Relaxed structures: Fm-3m Pt(100) on Cmcm Pd3Te2(010)

4 cells of Pt(100) on 1 of Pd3Te2(010), with [001] along [100]; the film is strained by +1.2% and −1.5% in the plane and +0.4% along its normal. The learned potential PET-MAD placed the film on the substrate, for up to three pairs of terminations. DFT then relaxed up to 6 Å on each side of the interface, with the rest of the substrate held and the rest of the film rigid, and the same atoms of each slab alone.

The interface (12 Pd, 24 Pt and 8 Te atoms), relaxed in r2SCAN+rVV10:
44
Lattice="3.8749 0 0 0 7.9694 0 0 0 35.84" pbc="T T F"
Pd 1.944 1.994 6.697
Te 0.005 0.026 6.878
Te 0.008 3.961 6.886
Pd 1.944 5.977 7.42
Pd 1.935 0.496 8.976
Pd 1.935 3.491 8.982
Te 1.939 5.978 10.038
Te 3.873 1.991 10.19
Pd 0 4.525 11.225
Pd 0 7.429 11.225
Pd 3.874 1.993 12.851
Te 1.936 0.006 13.258
Te 1.936 3.98 13.258
Pd 3.873 5.977 13.699
Pd 3.865 0.542 15.35
Pd 3.865 3.446 15.349
Te 3.863 5.979 16.37
Te 1.927 1.994 16.59
Pd 1.924 4.471 17.441
Pd 1.924 7.487 17.441
Pt 1.923 1.994 19.146
Pt 3.861 4.003 19.375
Pt 3.861 7.955 19.375
Pt 1.923 5.979 19.606
Pt 1.923 0.09 21.333
Pt 3.86 1.994 21.28
Pt 1.923 3.899 21.333
Pt 3.86 5.979 21.447
Pt 3.86 0.02 23.306
Pt 1.922 1.994 23.311
Pt 3.86 3.969 23.306
Pt 1.922 5.979 23.321
Pt 1.922 0.002 25.262
Pt 3.86 1.994 25.262
Pt 1.922 3.986 25.262
Pt 3.86 5.979 25.262
Pt 3.861 0 27.229
Pt 1.923 1.992 27.229
Pt 3.861 3.984 27.229
Pt 1.923 5.977 27.229
Pt 1.924 0 29.147
Pt 3.861 1.992 29.147
Pt 1.924 3.984 29.147
Pt 3.861 5.977 29.147

The slab of Cmcm Pd3Te2(010) alone (12 Pd and 8 Te atoms), relaxed in r2SCAN+rVV10:
20
Lattice="3.8749 0 0 0 7.9694 0 0 0 24" pbc="T T F"
Pd 1.944 1.994 6.74
Te 0.005 0.026 6.921
Te 0.008 3.961 6.929
Pd 1.944 5.977 7.464
Pd 1.935 0.496 9.02
Pd 1.935 3.491 9.025
Te 1.939 5.978 10.081
Te 3.873 1.991 10.233
Pd 0 4.525 11.268
Pd 0 7.429 11.268
Pd 0.006 1.992 12.865
Te 1.941 0.014 13.336
Te 1.944 3.969 13.337
Pd 0.007 5.976 13.756
Pd 0 0.566 15.35
Pd 0.002 3.415 15.351
Te 0.004 5.976 16.422
Te 1.938 1.992 16.726
Pd 1.941 4.535 17.279
Pd 1.941 7.418 17.276

The strained slab of Fm-3m Pt(100) alone (24 Pt atoms), relaxed in r2SCAN+rVV10:
24
Lattice="3.8749 0 0 0 7.9694 0 0 0 23.04" pbc="T T F"
Pt 3.857 0.004 6.697
Pt 1.92 1.998 6.697
Pt 3.857 3.99 6.697
Pt 1.92 5.982 6.697
Pt 1.919 0.005 8.597
Pt 3.857 1.998 8.597
Pt 1.919 3.989 8.598
Pt 3.857 5.982 8.598
Pt 3.857 0.005 10.544
Pt 1.919 1.997 10.544
Pt 3.857 3.99 10.544
Pt 1.919 5.983 10.544
Pt 1.919 0.005 12.501
Pt 3.856 1.998 12.501
Pt 1.919 3.99 12.501
Pt 3.856 5.982 12.501
Pt 3.858 0.003 14.468
Pt 1.92 1.996 14.468
Pt 3.858 3.988 14.468
Pt 1.92 5.98 14.468
Pt 1.92 0.003 16.386
Pt 3.858 1.996 16.386
Pt 1.92 3.988 16.386
Pt 3.858 5.98 16.386

The interface (12 Pd, 24 Pt and 8 Te atoms), relaxed in r2SCAN+rVV10:
44
Lattice="3.8749 0 0 0 7.9694 0 0 0 35.84" pbc="T T F"
Pd 1.944 0.553 6.703
Pd 1.944 3.433 6.708
Te 1.935 5.979 7.213
Te 0.008 1.993 7.56
Pd 0.002 4.565 8.618
Pd 3.871 7.39 8.615
Pd 0.008 1.994 10.214
Te 1.946 4.002 10.628
Te 1.944 7.952 10.626
Pd 0.007 5.978 11.088
Pd 3.865 0.538 12.688
Pd 0.001 3.446 12.688
Te 3.872 5.978 13.721
Te 1.928 1.992 13.962
Pd 1.952 4.488 14.775
Pd 1.914 7.467 14.783
Pd 1.904 1.987 16.66
Te 3.827 3.995 17.099
Pd 1.902 5.97 17.066
Te 3.858 7.946 17.099
Pt 0.948 1.046 19.257
Pt 2.837 2.951 19.256
Pt 0.923 4.982 19.399
Pt 2.857 6.986 19.396
Pt 2.86 1.024 21.306
Pt 0.922 2.972 21.306
Pt 2.858 4.963 21.342
Pt 0.924 7.002 21.342
Pt 0.922 1.009 23.28
Pt 2.858 2.985 23.28
Pt 0.925 4.988 23.277
Pt 2.856 6.976 23.277
Pt 2.859 1.001 25.225
Pt 0.921 2.993 25.225
Pt 2.859 4.985 25.225
Pt 0.921 6.978 25.225
Pt 0.923 0.999 27.192
Pt 2.86 2.991 27.192
Pt 0.923 4.983 27.192
Pt 2.86 6.976 27.192
Pt 2.86 0.998 29.11
Pt 0.923 2.991 29.11
Pt 2.86 4.983 29.11
Pt 0.923 6.976 29.11

The slab of Cmcm Pd3Te2(010) alone (12 Pd and 8 Te atoms), relaxed in r2SCAN+rVV10:
20
Lattice="3.8749 0 0 0 7.9694 0 0 0 24" pbc="T T F"
Pd 1.944 0.553 6.739
Pd 1.944 3.433 6.744
Te 1.935 5.979 7.25
Te 0.008 1.993 7.597
Pd 0.002 4.565 8.655
Pd 3.871 7.39 8.651
Pd 0.008 1.994 10.25
Te 1.946 4.002 10.664
Te 1.944 7.952 10.662
Pd 0.007 5.978 11.125
Pd 0.001 0.552 12.716
Pd 0.002 3.432 12.718
Te 0.003 5.977 13.78
Te 1.938 1.991 13.915
Pd 1.942 4.491 14.985
Pd 1.938 7.46 14.987
Pd 1.926 1.991 16.559
Te 3.867 3.999 17.073
Te 3.867 7.952 17.075
Pd 1.927 5.975 17.312

The interface (12 Pd, 24 Pt and 8 Te atoms), relaxed in r2SCAN+rVV10:
44
Lattice="3.8749 0 0 0 7.9694 0 0 0 38.4" pbc="T T F"
Te 1.928 5.978 7.371
Pd 3.863 4.599 8.722
Pd 3.864 7.362 8.72
Pd 3.861 1.99 10.233
Te 1.924 0.086 10.474
Te 1.925 3.894 10.471
Pd 3.863 5.978 11.126
Pd 0.001 0.536 12.718
Pd 0 3.45 12.718
Te 0 5.977 13.699
Te 1.938 1.992 13.922
Pd 1.943 4.517 14.869
Pd 1.944 7.435 14.87
Pd 2.165 1.988 16.618
Te 0.235 4.054 16.968
Te 0.236 7.891 16.969
Pd 2.261 5.972 17.278
Pd 1.71 4.072 19.191
Pd 1.709 7.869 19.192
Te 3.6 1.986 19.588
Pt 3.652 4.109 21.216
Pt 1.724 5.97 21.182
Pt 3.651 7.831 21.216
Pt 1.699 1.985 21.364
Pt 1.727 4.013 23.235
Pt 3.667 5.969 23.231
Pt 1.727 7.926 23.235
Pt 3.659 1.985 23.274
Pt 3.67 0.005 25.207
Pt 1.728 1.984 25.213
Pt 3.67 3.965 25.207
Pt 1.731 5.969 25.2
Pt 3.669 1.984 27.152
Pt 1.732 3.976 27.152
Pt 3.669 5.968 27.152
Pt 1.732 7.961 27.152
Pt 1.733 1.982 29.119
Pt 3.67 3.974 29.119
Pt 1.733 5.966 29.119
Pt 3.67 7.959 29.119
Pt 3.67 1.982 31.037
Pt 1.733 3.974 31.037
Pt 3.67 5.966 31.037
Pt 1.733 7.959 31.037

The slab of Cmcm Pd3Te2(010) alone (12 Pd and 8 Te atoms), relaxed in r2SCAN+rVV10:
20
Lattice="3.8749 0 0 0 7.9694 0 0 0 25.92" pbc="T T F"
Te 1.928 5.978 6.524
Pd 3.863 4.599 7.874
Pd 3.864 7.362 7.873
Pd 3.861 1.99 9.386
Te 1.924 0.086 9.626
Te 1.925 3.894 9.623
Pd 3.863 5.978 10.279
Pd 0.001 0.536 11.871
Pd 0 3.45 11.87
Te 0 5.977 12.851
Te 1.938 1.992 13.074
Pd 1.94 4.542 14.026
Pd 1.938 7.412 14.026
Pd 1.938 1.994 15.67
Te 0 4.069 16.311
Te 0.001 7.886 16.309
Pd 1.938 5.977 16.552
Pd 1.939 0.597 18.104
Pd 1.938 3.386 18.105
Te 0.001 1.991 19.413
